Relaxed structures: R-3 ZnGeO3(0001) on Pnma TlAgTe(001)

2 cells of ZnGeO3(0001) on 1 of TlAgTe(001), with [1-210] along [010]; the film is strained by +1.5% and −1.8% in the plane and +0.2% along its normal. The learned potential PET-MAD placed the film on the substrate, for up to three pairs of terminations. DFT then relaxed up to 6 Å on each side of the interface, with the rest of the substrate held and the rest of the film rigid, and the same atoms of each slab alone.

The interface (12 Ag, 16 Ge, 48 O, 12 Te, 12 Tl and 16 Zn atoms), relaxed in r2SCAN+rVV10:
116
Lattice="4.8758 0 0 0 8.7247 0 0 0 56" pbc="T T F"
Tl 3.662 4.638 7.609
Te 1.222 6.618 8.358
Ag 1.227 0.522 9.28
Ag 3.66 7.45 9.84
Te 3.664 1.776 9.904
Tl 1.224 4.191 10.711
Tl 1.219 8.491 12.106
Te 3.657 6 12.347
Ag 3.658 2.845 12.522
Ag 1.219 5.788 13.85
Te 1.219 2.749 14.027
Tl 3.657 0.109 14.577
Tl 3.657 4.471 15.76
Te 1.219 7.111 16.311
Ag 1.219 1.425 16.487
Ag 3.657 7.299 17.765
Te 3.657 1.614 17.942
Tl 1.219 4.254 18.492
Tl 1.219 8.616 19.675
Te 3.657 5.976 20.226
Ag 3.657 2.937 20.402
Ag 1.219 5.788 21.68
Te 1.219 2.749 21.857
Tl 3.657 0.109 22.408
Tl 3.657 4.471 23.59
Te 1.219 7.111 24.141
Ag 1.219 1.425 24.318
Te 3.657 1.581 25.685
Ag 3.659 7.206 25.707
Tl 1.209 4.221 26.139
Tl 1.225 8.441 27.411
Ag 3.64 3.417 27.839
Te 3.667 6.146 28.515
Te 1.208 2.627 29.056
Tl 3.656 0.568 29.847
Ag 1.217 5.458 29.815
Zn 3.704 6.411 31.533
Zn 1.242 2.156 31.596
O 1.864 6.444 32.121
O 4.509 8.078 32.146
O 2.132 0.516 32.168
O 4.283 2.062 32.186
O 2.11 3.762 32.2
O 4.601 4.844 32.165
Ge 3.664 3.549 33.138
Ge 1.215 7.907 33.097
Ge 3.643 0.667 33.317
Ge 1.233 5.024 33.298
O 0.581 6.517 34.236
O 0.36 0.459 34.265
O 3.007 2.155 34.285
O 0.282 3.699 34.297
O 2.815 4.856 34.29
O 2.709 8.057 34.279
Zn 1.199 2.102 35.059
Zn 3.659 6.48 35.057
Zn 3.702 3.644 36.004
Zn 1.271 8.003 35.998
O 2.092 0.925 36.768
O 4.643 2.055 36.765
O 1.896 3.576 36.777
O 4.53 5.287 36.768
O 2.205 6.418 36.765
O 4.334 7.939 36.777
Ge 3.689 0.717 37.683
Ge 1.251 5.08 37.683
Ge 1.247 2.196 37.976
Ge 3.685 6.558 37.976
O 0.293 0.857 38.893
O 2.844 1.989 38.889
O 0.6 3.699 38.88
O 2.731 5.219 38.893
O 0.406 6.351 38.889
O 3.038 8.062 38.88
Zn 3.666 3.627 39.672
Zn 1.228 7.99 39.672
Zn 3.707 0.74 40.594
Zn 1.269 5.102 40.594
O 1.896 0.668 41.384
O 4.53 2.379 41.375
O 2.205 3.509 41.372
O 4.334 5.03 41.384
O 2.092 6.741 41.375
O 4.643 7.872 41.372
Ge 1.251 2.171 42.291
Ge 3.689 6.534 42.291
Ge 3.685 3.65 42.583
Ge 1.247 8.013 42.583
O 0.6 0.791 43.488
O 2.731 2.311 43.5
O 0.406 3.443 43.496
O 3.038 5.154 43.488
O 0.293 6.673 43.5
O 2.844 7.805 43.496
Zn 3.67 0.724 44.287
Zn 1.232 5.087 44.287
Zn 1.292 2.252 45.18
Zn 3.73 6.614 45.18
O 2.215 0.673 45.988
O 4.385 2.209 46.025
O 2.131 3.873 46.005
O 4.653 5.035 45.988
O 1.947 6.571 46.025
O 4.569 8.235 46.005
Ge 3.715 3.697 47.002
Ge 1.277 8.059 47.002
Ge 3.714 0.813 47.157
Ge 1.276 5.175 47.157
O 0.393 0.607 48.119
O 3.094 2.279 48.118
O 0.345 3.883 48.118
O 2.831 4.969 48.119
O 0.656 6.641 48.118
O 2.783 8.245 48.118
Zn 1.241 2.259 48.401
Zn 3.679 6.622 48.401

The strained slab of R-3 ZnGeO3(0001) alone (16 Ge, 48 O and 16 Zn atoms), relaxed in r2SCAN+rVV10:
80
Lattice="4.8758 0 0 0 8.7247 0 0 0 30.24" pbc="T T F"
Zn 1.26 2.114 6.851
Zn 3.698 6.476 6.852
O 2.155 0.489 7.134
O 4.282 2.095 7.134
O 2.107 3.766 7.133
O 4.593 4.851 7.134
O 1.845 6.457 7.133
O 4.545 8.129 7.133
Ge 3.662 3.56 8.096
Ge 1.225 7.922 8.096
Ge 1.224 5.038 8.249
Ge 3.662 0.676 8.25
O 0.371 0.499 9.248
O 2.993 2.164 9.227
O 2.808 4.861 9.248
O 0.554 6.526 9.225
O 0.286 3.7 9.264
O 2.723 8.063 9.265
Zn 1.21 2.121 10.072
Zn 3.648 6.484 10.072
Zn 3.708 3.652 10.967
Zn 1.269 8.015 10.967
O 2.095 0.935 11.756
O 4.646 2.065 11.753
O 1.899 3.586 11.764
O 4.533 5.297 11.756
O 2.208 6.428 11.753
O 4.337 7.949 11.764
Ge 3.692 0.727 12.671
Ge 1.254 5.09 12.671
Ge 1.25 2.206 12.964
Ge 3.688 6.568 12.964
O 0.296 0.867 13.88
O 2.847 1.999 13.877
O 0.603 3.709 13.868
O 2.734 5.229 13.88
O 0.409 6.361 13.877
O 3.041 8.072 13.868
Zn 3.669 3.637 14.659
Zn 1.231 7.999 14.659
Zn 3.71 0.75 15.582
Zn 1.272 5.112 15.582
O 1.899 0.678 16.371
O 4.533 2.389 16.363
O 2.208 3.519 16.36
O 4.337 5.04 16.371
O 2.095 6.751 16.363
O 4.646 7.882 16.36
Ge 1.254 2.181 17.278
Ge 3.692 6.544 17.278
Ge 3.688 3.66 17.571
Ge 1.25 8.022 17.571
O 0.603 0.801 18.475
O 2.734 2.321 18.488
O 0.409 3.453 18.484
O 3.041 5.163 18.475
O 0.296 6.683 18.488
O 2.847 7.815 18.484
Zn 3.672 0.734 19.275
Zn 1.234 5.096 19.275
Zn 1.295 2.262 20.168
Zn 3.733 6.624 20.168
O 2.218 0.683 20.976
O 4.387 2.219 21.012
O 2.133 3.883 20.993
O 4.656 5.045 20.976
O 1.949 6.581 21.012
O 4.571 8.245 20.993
Ge 3.718 3.707 21.99
Ge 1.28 8.069 21.99
Ge 3.716 0.823 22.145
Ge 1.278 5.185 22.145
O 0.396 0.616 23.107
O 3.097 2.289 23.106
O 0.347 3.893 23.106
O 2.834 4.979 23.107
O 0.659 6.651 23.106
O 2.785 8.255 23.106
Zn 1.243 2.269 23.389
Zn 3.681 6.631 23.389

The interface (12 Ag, 16 Ge, 48 O, 12 Te, 12 Tl and 16 Zn atoms), relaxed in r2SCAN+rVV10:
116
Lattice="4.8758 0 0 0 8.7247 0 0 0 56" pbc="T T F"
Te 1.225 2.64 7.579
Tl 3.666 0.351 7.946
Ag 1.222 5.164 8.371
Tl 3.662 4.111 9.703
Te 1.218 7.284 9.94
Ag 1.221 1.593 10.174
Ag 3.657 7.188 11.378
Te 3.659 1.508 11.704
Tl 1.223 4.301 12.27
Tl 1.219 8.616 13.375
Te 3.657 5.976 13.925
Ag 3.657 2.937 14.102
Ag 1.219 5.788 15.38
Te 1.219 2.749 15.557
Tl 3.657 0.109 16.107
Tl 3.657 4.471 17.29
Te 1.219 7.111 17.84
Ag 1.219 1.425 18.017
Ag 3.657 7.299 19.295
Te 3.657 1.614 19.472
Tl 1.219 4.254 20.022
Tl 1.219 8.616 21.205
Te 3.657 5.976 21.756
Ag 3.657 2.937 21.932
Ag 1.219 5.788 23.21
Te 1.219 2.749 23.387
Tl 3.657 0.109 23.938
Tl 3.658 4.54 25.03
Te 1.22 7.232 25.569
Ag 1.209 1.565 25.988
Ag 3.658 7.488 27
Tl 1.227 4.327 27.448
Te 3.644 1.536 27.577
Te 3.673 5.66 29.082
Tl 1.238 8.179 29.381
Ag 3.66 2.95 29.905
Zn 3.753 6.409 31.515
Zn 1.335 2.068 31.877
O 2.168 0.4 32.134
O 4.341 2.088 32.113
O 2.231 3.691 32.16
O 4.598 4.789 32.237
O 1.941 6.451 32.22
O 4.647 8.01 32.175
Ge 3.727 0.591 33.11
Ge 1.289 4.994 33.144
Ge 3.733 3.522 33.32
Ge 1.281 7.839 33.296
O 3.069 2.006 34.222
O 0.355 0.482 34.267
O 0.449 3.65 34.288
O 2.773 4.813 34.327
O 0.639 6.371 34.309
O 2.866 8.071 34.292
Zn 1.292 2.041 35.108
Zn 3.699 6.421 35.058
Zn 3.771 0.512 36.012
Zn 1.325 4.887 36.018
O 1.958 0.584 36.797
O 4.705 2.105 36.785
O 2.154 3.236 36.788
O 4.396 4.947 36.797
O 2.267 6.468 36.785
O 4.592 7.598 36.788
Ge 3.751 3.443 37.703
Ge 1.313 7.806 37.703
Ge 1.309 1.965 37.996
Ge 3.747 6.327 37.996
O 0.662 0.461 38.9
O 2.906 2.172 38.909
O 0.355 3.304 38.913
O 3.1 4.824 38.9
O 0.468 6.534 38.909
O 2.793 7.666 38.913
Zn 3.728 0.533 39.692
Zn 1.29 4.896 39.692
Zn 3.769 3.421 40.614
Zn 1.331 7.783 40.614
O 2.267 0.651 41.392
O 4.592 1.782 41.395
O 1.958 3.493 41.404
O 4.705 5.014 41.392
O 2.154 6.144 41.395
O 4.396 7.855 41.404
Ge 1.313 1.989 42.31
Ge 3.751 6.351 42.31
Ge 3.747 0.51 42.603
Ge 1.309 4.873 42.603
O 0.468 0.718 43.516
O 2.793 1.85 43.52
O 0.662 3.369 43.507
O 2.906 5.08 43.516
O 0.355 6.212 43.52
O 3.1 7.732 43.507
Zn 3.731 3.436 44.307
Zn 1.293 7.799 44.307
Zn 1.354 1.909 45.2
Zn 3.792 6.271 45.2
O 2.192 0.288 46.025
O 4.446 1.952 46.044
O 2.277 3.488 46.008
O 4.63 4.65 46.025
O 2.008 6.314 46.044
O 4.715 7.85 46.008
Ge 3.777 0.464 47.022
Ge 1.339 4.826 47.022
Ge 3.775 3.348 47.177
Ge 1.337 7.71 47.177
O 0.407 0.278 48.138
O 3.156 1.882 48.138
O 0.455 3.554 48.139
O 2.844 4.64 48.138
O 0.718 6.244 48.138
O 2.893 7.916 48.139
Zn 1.302 1.901 48.421
Zn 3.74 6.264 48.421

The interface (12 Ag, 16 Ge, 48 O, 12 Te, 12 Tl and 16 Zn atoms), relaxed in r2SCAN+rVV10:
116
Lattice="4.8758 0 0 0 8.7247 0 0 0 56" pbc="T T F"
Tl 3.663 8.51 6.633
Te 1.213 6.732 7.904
Ag 1.232 0.528 9.057
Te 3.67 1.778 9.636
Ag 3.654 7.396 9.585
Tl 1.225 4.249 10.171
Tl 1.218 8.497 11.854
Te 3.657 5.95 12.013
Ag 3.657 2.882 12.238
Ag 1.219 5.788 13.527
Te 1.219 2.749 13.704
Tl 3.657 0.109 14.254
Tl 3.657 4.471 15.437
Te 1.219 7.111 15.987
Ag 1.219 1.425 16.164
Ag 3.657 7.299 17.442
Te 3.657 1.614 17.619
Tl 1.219 4.254 18.169
Tl 1.219 8.616 19.352
Te 3.657 5.976 19.902
Ag 3.657 2.937 20.079
Ag 1.219 5.788 21.357
Te 1.219 2.749 21.534
Tl 3.657 0.109 22.084
Tl 3.657 4.471 23.267
Te 1.219 7.111 23.818
Ag 1.219 1.425 23.994
Ag 3.657 7.229 25.267
Te 3.66 1.557 25.541
Tl 1.222 4.144 25.632
Tl 1.218 8.431 27.359
Te 3.648 5.932 27.728
Ag 3.652 2.641 28.144
Ag 1.205 4.674 28.467
Te 1.234 2.188 29.719
Tl 3.648 4.445 30.823
Zn 1.331 2.52 32.394
Zn 3.79 7 32.881
O 2.202 0.959 33.132
O 4.408 2.631 33.133
O 2.219 4.141 33.142
O 4.615 5.306 33.131
O 1.933 6.941 33.086
O 4.705 8.604 33.078
Ge 3.763 1.154 34.064
Ge 1.321 5.484 34.08
Ge 1.326 8.4 34.209
Ge 3.748 3.995 34.277
O 0.375 0.979 35.243
O 3.119 2.518 35.247
O 0.46 4.219 35.248
O 2.816 5.349 35.242
O 0.651 6.903 35.174
O 2.913 8.541 35.197
Zn 1.298 2.565 35.999
Zn 3.754 6.939 36.047
Zn 3.806 1.042 36.947
Zn 1.37 5.391 36.965
O 1.998 1.101 37.736
O 4.745 2.622 37.724
O 2.194 3.753 37.727
O 4.436 5.464 37.736
O 2.308 6.985 37.724
O 4.632 8.115 37.727
Ge 3.792 3.96 38.642
Ge 1.354 8.323 38.642
Ge 1.349 2.482 38.935
Ge 3.787 6.844 38.935
O 0.703 0.978 39.839
O 2.946 2.689 39.848
O 3.141 5.341 39.839
O 0.508 7.051 39.848
O 0.396 3.821 39.852
O 2.833 8.183 39.852
Zn 3.769 1.05 40.631
Zn 1.331 5.413 40.631
Zn 3.81 3.938 41.553
Zn 1.372 8.3 41.553
O 2.308 1.168 42.331
O 4.632 2.299 42.334
O 1.998 4.01 42.343
O 4.745 5.531 42.331
O 2.194 6.661 42.334
O 4.436 8.372 42.343
Ge 1.354 2.506 43.249
Ge 3.792 6.869 43.249
Ge 3.787 1.028 43.542
Ge 1.349 5.39 43.542
O 0.703 3.887 44.446
O 3.141 8.249 44.446
O 0.508 1.235 44.455
O 2.833 2.367 44.459
O 2.946 5.597 44.455
O 0.396 6.729 44.459
Zn 3.772 3.954 45.246
Zn 1.334 8.316 45.246
Zn 1.394 2.426 46.139
Zn 3.832 6.788 46.139
O 2.317 4.005 46.947
O 4.755 8.367 46.947
O 2.233 0.805 46.964
O 4.487 2.469 46.983
O 4.671 5.167 46.964
O 2.049 6.831 46.983
Ge 3.817 0.981 47.961
Ge 1.379 5.343 47.961
Ge 3.816 3.865 48.116
Ge 1.378 8.227 48.116
O 0.447 0.795 49.077
O 3.197 2.399 49.077
O 0.496 4.071 49.078
O 2.885 5.157 49.077
O 0.759 6.761 49.077
O 2.934 8.434 49.078
Zn 1.343 2.419 49.36
Zn 3.781 6.781 49.36
